Relaxed surfaces of AlSi2As (R3m)

Miller indices refer to the conventional cell with roughly a = 3.9 Å, c = 19.3 Å. A slab's termination, or an adsorbate's site, needn't be the most stable one. Unless it was free, the lattice is the bulk crystal's, which may come from another functional.

A (0001) slab (4 Al, 4 As and 8 Si atoms), relaxed in r2SCAN with the first 8 atoms held:
16
Lattice="3.9247 0 0 0 6.7978 0 0 0 24.5315" pbc="T T F"
Si 0 2.266 10.322
Si 1.962 5.665 10.322
Si 1.962 1.133 11.074
Si 0 4.532 11.074
As 1.962 1.133 13.457
As 0 4.532 13.457
Al 0 0 14.35
Al 1.962 3.399 14.35
As 0.64 5.995 6.585
Al 1.034 1.319 7.568
Al 2.576 5.326 7.922
As 3.043 2.718 8.026
Si 3.916 0.121 16.83
Si 1.968 3.394 16.814
Si 1.95 5.698 16.985
Si 0.006 2.35 17.566

A (11-20) slab (7 Al, 7 As and 14 Si atoms), relaxed in r2SCAN:
28
Lattice="6.7978 0 0 2.2659 6.4975 0 0 0 25.6942" pbc="T T F"
As 4.621 5.543 6.669
Si 6.873 2.541 6.837
Al 0.298 0.16 7.388
Si 4.812 3.373 7.504
Al 5.591 6.412 8.797
Si 7.829 3.17 8.911
As 7.865 5.545 8.907
Si 3.279 2.394 8.957
As 4.478 5.56 10.838
Si 6.742 2.432 10.889
Si 4.476 3.168 10.905
Al 8.997 6.459 10.888
Si 3.314 2.415 12.847
Si 7.856 3.179 12.847
As 7.863 5.559 12.847
Al 5.586 6.437 12.847
Si 6.742 2.432 14.805
Si 4.476 3.168 14.79
Al 8.997 6.459 14.806
As 4.478 5.56 14.856
Si 3.279 2.394 16.737
Si 7.829 3.17 16.783
As 7.865 5.545 16.787
Al 5.591 6.412 16.897
Si 4.812 3.373 18.19
Al 0.298 0.16 18.307
Si 6.873 2.541 18.857
As 4.621 5.543 19.025

A (01-12) slab (5 Al, 5 As and 10 Si atoms), relaxed in r2SCAN with the first 4 atoms held:
20
Lattice="3.9247 0 0 0 6.8812 0 0 0 27.5797" pbc="T T F"
Si 0 0.043 13.379
Al 1.962 3.509 13.388
As 0 2.294 14.164
Si 1.962 5.842 14.201
Si 0 2.093 6.781
Al 1.962 5.769 7.447
As 0 4.393 7.586
Si 1.962 1.264 7.847
Al 0 4.639 10.11
Si 1.962 1.159 10.212
As 1.962 3.432 10.93
Si 0 0.075 11.005
Al 0 2.356 16.623
Si 1.962 5.803 16.571
As 1.962 1.144 17.407
Si 0 4.709 17.394
Si 0 4.98 19.827
Al 1.962 1.172 19.877
Si 1.962 3.687 19.986
As 0 0.167 20.944

A (01-18) slab (7 Al, 7 As and 14 Si atoms), relaxed in r2SCAN with the first 12 atoms held:
28
Lattice="3.9247 0 0 0 11.1521 0 0 0 25.8941" pbc="T T F"
As 0 1.518 10.921
Al 1.962 2.958 10.986
Si 0 7.16 11.013
Si 1.962 8.519 10.964
Si 0 5.756 12.944
As 1.962 9.907 12.901
Al 0 0.196 12.966
Si 1.962 4.397 12.993
Si 1.962 2.994 14.924
As 0 7.145 14.881
Al 1.962 8.585 14.946
Si 0 1.635 14.974
As 0 6.962 6.642
Si 0 1.394 7.014
Al 1.962 8.16 7.355
Si 1.962 2.49 7.662
As 1.962 4.413 8.934
Al 0 5.892 8.86
Si 0 0.085 8.994
Si 1.962 9.913 9.056
Si 0 0.308 16.942
As 1.962 4.373 16.881
Si 1.962 10.136 16.899
Al 0 5.839 16.989
Si 1.962 8.316 18.303
Al 1.962 2.55 18.458
Si 0 7.241 18.986
As 0 1.339 19.138

A (01-15) slab (6 Al, 6 As and 12 Si atoms), relaxed in r2SCAN with the first 8 atoms held:
24
Lattice="3.9247 0 0 1.9624 8.6202 0 0 0 28.353" pbc="T T F"
Al 1.962 4.141 12.084
As 3.925 2.724 12.352
Si 3.925 7.314 13.347
Si 1.962 6.003 13.707
Al 3.925 1.908 14.646
As 1.962 0.491 14.913
Si 1.962 5.081 15.909
Si 3.925 3.77 16.269
As 3.925 7.025 6.938
Al 1.962 8.326 7.407
Si 1.962 3.044 8.527
Si 3.925 1.825 8.641
Al 3.925 6.431 9.334
As 1.962 5.01 9.769
Si 3.925 0.885 10.86
Si 3.925 8.18 11.124
Al 3.925 8.208 17.229
As 1.963 6.783 17.577
Si 3.925 2.959 18.486
Si 1.963 1.655 18.618
Al 1.963 5.662 19.853
As 3.925 4.331 20.385
Si 1.963 0.29 20.455
Si 1.963 7.848 21.005

A (11-26) slab (7 Al, 7 As and 14 Si atoms), relaxed in r2SCAN with the first 12 atoms held:
28
Lattice="6.7978 0 0 2.2659 7.5908 0 0 0 24.4596" pbc="T T F"
As 4.532 0.726 10.319
Si 5.665 4.619 10.378
Al 2.266 1.49 10.781
Si 3.399 5.262 10.767
As 3.399 7.303 11.999
Si 2.266 3.604 12.058
Si 6.798 4.248 12.447
Al 5.665 0.475 12.46
Si 5.665 2.59 13.738
As 6.798 6.288 13.679
Si 3.399 3.233 14.126
Al 4.532 7.052 14.14
As 4.399 2.039 6.761
Si 5.878 7.32 7.046
Al 2.67 3.344 7.757
Si 3.811 7.315 7.978
As 0.965 1.868 8.634
Si 2.302 5.633 8.676
Al 5.435 2.539 8.985
Si 6.787 6.318 9.043
Si 2.131 1.648 15.348
As 3.381 5.253 15.371
Si 6.719 2.379 15.847
Al 7.904 5.975 15.927
Si 3.45 0.475 16.851
Al 5.171 5.653 16.934
Si 5.678 0.586 16.969
As 6.986 4.191 17.393

A (11-23) slab (14 Al, 14 As and 28 Si atoms), relaxed in r2SCAN with the first 20 atoms held:
56
Lattice="6.8812 0 0 2.2385 13.4101 0 0 0 27.0699" pbc="T T F"
As 4.532 4.987 11.406
As 5.651 11.692 11.406
Al 4.628 0.376 11.664
Al 5.748 7.081 11.664
Si 1.199 6.692 12.378
Si 2.318 13.397 12.378
Si 1.162 2.103 12.596
Si 2.282 8.808 12.596
As 3.413 1.728 13.285
As 4.532 8.433 13.285
Al 4.628 3.822 13.543
Al 5.748 10.527 13.543
Si 6.961 3.433 14.257
Si 8.08 10.138 14.257
Si 1.162 5.549 14.474
Si 2.282 12.254 14.474
As 3.413 5.174 15.163
As 4.532 11.879 15.163
Al 3.509 0.563 15.421
Al 4.628 7.268 15.421
As 6.59 11.196 7.429
As 4.782 5.165 7.607
Si 4.316 11.122 8.005
Al 6.871 6.401 8.17
Al 7.691 13.154 8.347
Si 2.722 6.493 8.54
Si 2.112 1.929 8.603
Si 3.283 13.129 8.675
Si 3.627 8.85 8.883
As 4.373 1.57 9.463
As 5.844 8.225 9.505
Al 5.611 3.756 9.584
Al 6.948 10.363 9.743
Si 1.12 3.235 10.397
Si 2.367 9.931 10.559
Si 2.304 5.383 10.689
Si 3.4 12.017 10.789
Si 5.842 0.171 16.132
Si 6.954 6.817 16.196
Si 6.835 2.29 16.265
Si 8.069 8.99 16.342
As 2.179 2.023 16.95
As 3.449 8.664 17.027
Al 3.388 4.124 17.4
Al 4.731 10.751 17.405
Si 5.703 3.411 17.982
Si 7.124 10.367 18.07
Si 8.456 12.44 18.276
Si 6.948 5.584 18.35
Al 2.753 0.478 18.645
Si 5.184 1.084 18.687
Al 3.097 7.438 19.123
As 2.234 5.157 19.28
As 3.678 11.985 19.276
Si 5.77 7.344 19.448
Si 7.657 8.621 19.582

A (11-23) slab (14 Al, 14 As and 28 Si atoms), relaxed in r2SCAN with the first 20 atoms held:
56
Lattice="6.8812 0 0 2.2385 13.4101 0 0 0 27.0699" pbc="T T F"
As 4.532 4.987 11.406
As 5.651 11.692 11.406
Al 4.628 0.376 11.664
Al 5.748 7.081 11.664
Si 1.199 6.692 12.378
Si 2.318 13.397 12.378
Si 1.162 2.103 12.596
Si 2.282 8.808 12.596
As 3.413 1.728 13.285
As 4.532 8.433 13.285
Al 4.628 3.822 13.543
Al 5.748 10.527 13.543
Si 6.961 3.433 14.257
Si 8.08 10.138 14.257
Si 1.162 5.549 14.474
Si 2.282 12.254 14.474
As 3.413 5.174 15.163
As 4.532 11.879 15.163
Al 3.509 0.563 15.421
Al 4.628 7.268 15.421
As 6.591 11.197 7.425
As 4.783 5.169 7.605
Si 4.314 11.119 7.99
Al 6.871 6.41 8.168
Al 7.692 13.156 8.335
Si 2.723 6.5 8.543
Si 2.113 1.914 8.626
Si 3.28 13.123 8.668
Si 3.629 8.855 8.885
As 4.375 1.569 9.462
As 5.846 8.229 9.508
Al 5.607 3.76 9.58
Al 6.95 10.37 9.741
Si 1.116 3.242 10.396
Si 2.366 9.935 10.561
Si 2.305 5.386 10.688
Si 3.401 12.021 10.787
Si 5.844 0.164 16.124
Si 6.953 6.817 16.196
Si 6.834 2.281 16.265
Si 8.064 8.996 16.35
As 2.18 2.018 16.948
As 3.451 8.671 17.031
Al 3.379 4.12 17.398
Al 4.719 10.772 17.413
Si 5.69 3.399 17.979
Si 7.115 10.398 18.066
Si 6.935 5.573 18.341
Si 8.436 12.478 18.263
Al 2.735 0.508 18.687
Si 5.153 1.112 18.772
Al 3.086 7.434 19.119
As 2.221 5.155 19.278
As 3.652 12.004 19.279
Si 5.758 7.331 19.445
Si 7.64 8.627 19.551
